Relaxed crystal structures

HgZnS2 (P-4m2), relaxed in r2SCAN+rVV10:
{"group": "P-4m2", "cell": {"a": 3.942, "c": 5.724}, "sites": [["Hg", "1a", 0, 0, 0], ["Zn", "1c", 0.5, 0.5, 0.5], ["S", "2g", 0, 0.5, 0.2799]]}
